Relaxed crystal structures

Sc3BN (P3m1), relaxed in r2SCAN:
{"group": "P3m1", "cell": {"a": 3.261, "c": 8.474}, "sites": [["Sc", "1a", 0, 0, 0], ["N", "1b", "1/3", "2/3", 0.1652], ["Sc", "1c", "2/3", "1/3", 0.2929], ["Sc", "1b", "1/3", "2/3", 0.643], ["B", "1c", "2/3", "1/3", 0.8154]]}

Yb3AlN (Pm-3m), relaxed in r2SCAN:
{"group": "Pm-3m", "cell": {"a": 4.752}, "sites": [["Yb", "3c", 0, 0.5, 0.5], ["Al", "1a", 0, 0, 0], ["N", "1b", 0.5, 0.5, 0.5]]}

Sc3BN (I4mm), relaxed in r2SCAN:
{"group": "I4mm", "cell": {"a": 3.323, "c": 14.161}, "sites": [["Sc", "2a", 0, 0, 0], ["N", "2a", 0, 0, 0.1495], ["Sc", "2a", 0, 0, 0.3199], ["Sc", "2a", 0, 0, 0.6622], ["B", "2a", 0, 0, 0.8312]]}

Ce3AlN (Pm-3m), relaxed in r2SCAN:
{"group": "Pm-3m", "cell": {"a": 4.912}, "sites": [["Ce", "3c", 0, 0.5, 0.5], ["Al", "1a", 0, 0, 0], ["N", "1b", 0.5, 0.5, 0.5]]}

Ce3AlN (Pm-3m), relaxed in PBEsol:
{"group": "Pm-3m", "cell": {"a": 4.793}, "sites": [["Ce", "3c", 0, 0.5, 0.5], ["Al", "1a", 0, 0, 0], ["N", "1b", 0.5, 0.5, 0.5]]}

Sc3BN (Imm2), relaxed in r2SCAN:
{"group": "Imm2", "cell": {"a": 3.266, "b": 4.679, "c": 10.341}, "sites": [["Sc", "2a", 0, 0, 0], ["Sc", "2a", 0, 0, 0.3392], ["Sc", "2a", 0, 0, 0.7051], ["N", "2b", 0, 0.5, 0.3485], ["B", "2b", 0, 0.5, 0.6688]]}
